Relaxed point defects in TiSn7O16 (Immm)

Each is one defect in a periodic cell, named by the atoms that it adds and removes. Nearby atoms may have rearranged, and its site needn't be the most stable one. Unless it was free, the lattice is the bulk crystal's, which may come from another functional.

One interstitial Mg atom (MgO64Sn28Ti4, charge +2), loosely relaxed in r2SCAN:
97
Lattice="-6.7004 6.7078 0 6.7004 6.7078 0 0 0 -12.6915" pbc="T T T"
O 0.125 1.281 -11.302
O -3.535 8.748 -11.251
O -0.038 5.457 -11.157
O 0.031 7.973 -11.199
Sn -0.081 3.421 -11.084
O -3.287 4.612 -11.067
Sn -3.275 6.631 -11.104
Sn 3.299 6.735 -11.084
O 3.317 8.754 -11.112
Sn 0.023 10.011 -11.093
O -0.061 12.111 -11.138
O 3.38 4.688 -11.033
Sn 0.019 0.059 -9.554
O -4.635 6.704 -9.552
O -1.334 9.975 -9.552
O -1.324 3.288 -9.499
O 1.273 3.349 -9.54
Sn 0.002 6.736 -9.523
O 2.038 6.713 -9.496
O -2.039 6.779 -9.512
O 4.665 6.783 -9.542
Sn -3.385 10.003 -9.492
Sn 3.333 10.023 -9.46
O 1.292 10.062 -9.511
O -0.026 5.404 -7.957
O -0.027 12.121 -7.984
O 0.032 1.312 -7.935
Sn -0.008 3.359 -7.902
O -3.346 4.63 -7.87
O 3.358 4.616 -7.887
Sn -3.36 6.701 -7.915
Sn 3.366 6.694 -7.917
O 0.009 8.027 -7.928
O -3.386 8.769 -7.856
Sn -0.032 10.075 -7.915
O 3.326 8.767 -7.836
O -1.361 3.352 -6.348
O 1.349 3.391 -6.348
Ti 3.334 3.383 -6.348
O -4.67 6.669 -6.348
O -2.042 6.709 -6.348
Sn 0.003 6.702 -6.348
O 2.045 6.66 -6.348
O 4.673 6.688 -6.348
O -1.373 10.081 -6.348
O 1.327 10.105 -6.348
Ti 3.325 10.071 -6.348
Sn 0.003 13.392 -6.348
O 3.326 8.767 -4.861
O 0.032 1.312 -4.762
Sn -0.008 3.359 -4.794
O -3.346 4.63 -4.826
O 3.358 4.616 -4.809
Sn -3.36 6.701 -4.781
Sn 3.366 6.694 -4.779
O 0.009 8.027 -4.768
O -3.386 8.769 -4.84
Sn -0.031 10.074 -4.782
O -0.026 5.404 -4.739
O -0.026 12.121 -4.713
O -1.324 3.287 -3.198
O 1.273 3.349 -3.156
Sn 0.002 6.736 -3.173
O 2.039 6.713 -3.201
O -2.039 6.779 -3.184
O 4.665 6.782 -3.154
Sn -3.385 10.002 -3.204
Sn 3.333 10.024 -3.237
O 1.292 10.062 -3.186
Sn 0.019 0.059 -3.143
O -4.635 6.703 -3.145
O -1.334 9.975 -3.145
O 3.38 4.688 -1.663
Sn -0.081 3.421 -1.613
O -3.287 4.612 -1.63
Sn -3.275 6.631 -1.593
Sn 3.299 6.735 -1.613
O 3.317 8.754 -1.585
Sn 0.023 10.011 -1.604
O -0.062 12.111 -1.559
O -0.039 5.457 -1.539
O 0.031 7.973 -1.497
O 0.125 1.281 -1.394
O -3.534 8.748 -1.445
Mg 1.616 1.627 -0.003
O -1.326 3.347 -0.002
O 1.297 3.506 -0.003
Sn 3.456 3.579 -0.002
O -4.649 6.497 -0.003
O 2.006 6.646 -0.002
O 4.642 6.628 -0.002
O -1.974 6.7 -0.002
Ti 0.017 6.693 -0.002
O -1.264 10.108 -0.003
O 1.302 10.115 -0.003
Sn 3.331 10.066 -0.003
Ti -0.213 13.128 -0.002

One interstitial Mg atom (MgO64Sn28Ti4), loosely relaxed in r2SCAN:
97
Lattice="-6.7004 6.7078 0 6.7004 6.7078 0 0 0 -12.6915" pbc="T T T"
O 2.048 6.734 -12.69
O 1.268 10.059 -12.678
O 0.069 1.197 -11.197
O 0.072 5.502 -11.197
O 0.002 8.034 -11.157
O 0.003 12.085 -11.157
Sn -0.973 3.335 -11.098
Mg 1.464 3.379 -11.111
O -3.151 4.603 -11.092
O 3.23 4.601 -11.095
Sn -3.319 6.718 -11.126
Sn 3.383 6.698 -11.126
O -3.479 8.817 -11.096
O 3.557 8.813 -11.092
Sn -0.022 10.06 -11.112
Sn 0.031 6.736 -9.557
Sn 0.032 13.382 -9.556
O -4.611 6.655 -9.528
O -2.031 6.739 -9.522
O 4.67 6.676 -9.522
O 2.089 6.758 -9.53
O -1.265 10.061 -9.491
O 1.261 10.06 -9.517
Sn 3.217 10.064 -9.372
O 1.471 3.355 -9.264
Sn -3.232 10.06 -9.349
O -1.521 3.355 -9.132
O 0.03 1.288 -7.955
O 0.03 5.417 -7.955
Sn 0.044 3.353 -7.868
Sn -3.328 6.703 -7.907
Sn 3.372 6.712 -7.908
O 0.022 8.019 -7.935
Sn 0.015 10.059 -7.869
O 0.022 12.1 -7.934
O -3.452 4.657 -7.786
O 3.449 4.661 -7.783
O -3.25 8.753 -7.782
O 3.248 8.759 -7.787
Ti -3.331 3.353 -6.315
O -1.344 3.353 -6.321
O 1.389 3.353 -6.31
Sn -6.676 6.714 -6.345
O -4.643 6.741 -6.337
O -2.013 6.671 -6.342
Sn 0.024 6.698 -6.345
O 2.058 6.674 -6.338
O 4.687 6.743 -6.343
Ti -3.322 10.061 -6.304
O -1.327 10.061 -6.327
O 1.357 10.061 -6.326
Sn 0.013 3.352 -4.779
O -3.35 4.636 -4.838
O 3.402 4.641 -4.84
Sn -3.327 6.703 -4.773
Sn 3.374 6.711 -4.773
O 0.014 8.007 -4.757
O -3.299 8.773 -4.841
O 3.351 8.777 -4.838
Sn 0.02 10.06 -4.779
O 0.014 12.113 -4.757
O 0.017 1.306 -4.749
O 0.018 5.399 -4.749
Sn -3.334 3.352 -3.232
O -1.292 3.352 -3.204
O 1.341 3.352 -3.217
Sn -6.678 6.694 -3.15
O -4.633 6.749 -3.19
O -2.024 6.658 -3.184
Sn 0.023 6.718 -3.15
O 2.068 6.664 -3.19
O 4.676 6.755 -3.183
Sn -3.322 10.061 -3.241
O -1.282 10.06 -3.203
O 1.321 10.06 -3.21
O -3.479 4.676 -1.662
O 3.474 4.683 -1.673
O -3.227 8.73 -1.673
O 3.222 8.738 -1.66
Sn 0.044 3.352 -1.631
Sn -3.329 6.7 -1.592
Sn 3.371 6.713 -1.592
Sn 0.025 10.059 -1.626
O 0.029 1.265 -1.523
O 0.03 5.439 -1.524
O 0.025 8.007 -1.532
O 0.025 12.112 -1.532
O -1.518 3.353 -0.372
O 1.487 3.355 -0.264
Sn -3.22 10.059 -0.134
Sn 3.218 10.063 -0.102
Ti -6.666 6.731 -0.009
O -4.653 6.678 0.001
O -1.989 6.716 -0.004
Ti 0.033 6.678 -0.007
O 4.712 6.697 -0.005
O -1.263 10.06 -0.02
